Relaxed structures from a DFT study of these cases:
- bulk tetragonal (P4mm) BaTiO3; stress-free
- bulk fcc Pt; stress-free
- a shorted capacitor of tetragonal (P4mm) BaTiO3 (001) between Pt(001) electrodes; 25 cation planes thick, ending in TiO2, fcc Pt strained to fit the film, abrupt single-domain model

They can include metastable forms, forms that only their symmetry keeps from distorting, and reference structures, such as a clean host or a free molecule. Many lattices were held, and may come from another functional. Learned potentials proposed many of the starting structures, and made any amorphous part.

A periodic stack of film and electrode (12 Ba, 38 O, 10 Pt and 13 Ti atoms), relaxed in r2SCAN+rVV10 with its third lattice vector free:
73
Lattice="3.9652 0 0 0 3.9652 0 0 0 60.47" pbc="T T T"
Ba 0 0 0.002
O 1.983 0 1.958
O 0 1.983 1.958
Ti 1.983 1.983 2.076
O 1.983 1.983 3.932
Ba 0 0 4.034
O 1.983 0 5.998
O 0 1.983 5.998
Ti 1.983 1.983 6.117
O 1.983 1.983 7.972
Ba 0 0 8.073
O 1.983 0 10.037
O 0 1.983 10.037
Ti 1.983 1.983 10.156
O 1.983 1.983 12.012
Ba 0 0 12.112
O 1.983 0 14.079
O 0 1.983 14.079
Ti 1.983 1.983 14.198
O 1.983 1.983 16.054
Ba 0 0 16.155
O 1.983 0 18.123
O 0 1.983 18.123
Ti 1.983 1.983 18.243
O 1.983 1.983 20.098
Ba 0 0 20.199
O 1.983 0 22.168
O 0 1.983 22.168
Ti 1.983 1.983 22.288
O 1.983 1.983 24.143
Ba 0 0 24.243
O 1.983 0 26.21
O 0 1.983 26.21
Ti 1.983 1.983 26.33
O 1.983 1.983 28.186
Ba 0 0 28.286
O 1.983 0 30.253
O 0 1.983 30.253
Ti 1.983 1.983 30.372
O 1.983 1.983 32.229
Ba 0 0 32.328
O 1.983 0 34.297
O 0 1.983 34.297
Ti 1.983 1.983 34.414
O 1.983 1.983 36.274
Ba 0 0 36.372
O 1.983 0 38.341
O 0 1.983 38.341
Ti 1.983 1.983 38.455
O 1.983 1.983 40.322
Ba 0 0 40.41
O 1.983 0 42.377
O 0 1.983 42.377
Ti 1.983 1.983 42.481
Ba 0 0 44.433
O 1.983 1.983 44.368
O 1.983 0 46.316
O 0 1.983 46.316
Ti 1.983 1.983 46.453
Pt 1.983 0 48.457
Pt 0 1.983 48.457
Pt 1.983 1.983 50.445
Pt 0 0 50.488
Pt 1.983 0 52.413
Pt 0 1.983 52.413
Pt 0 0 54.341
Pt 1.983 1.983 54.372
Pt 1.983 0 56.353
Pt 0 1.983 56.353
O 1.983 0 58.459
O 0 1.983 58.459
Ti 1.983 1.983 58.492
O 1.983 1.983 60.365
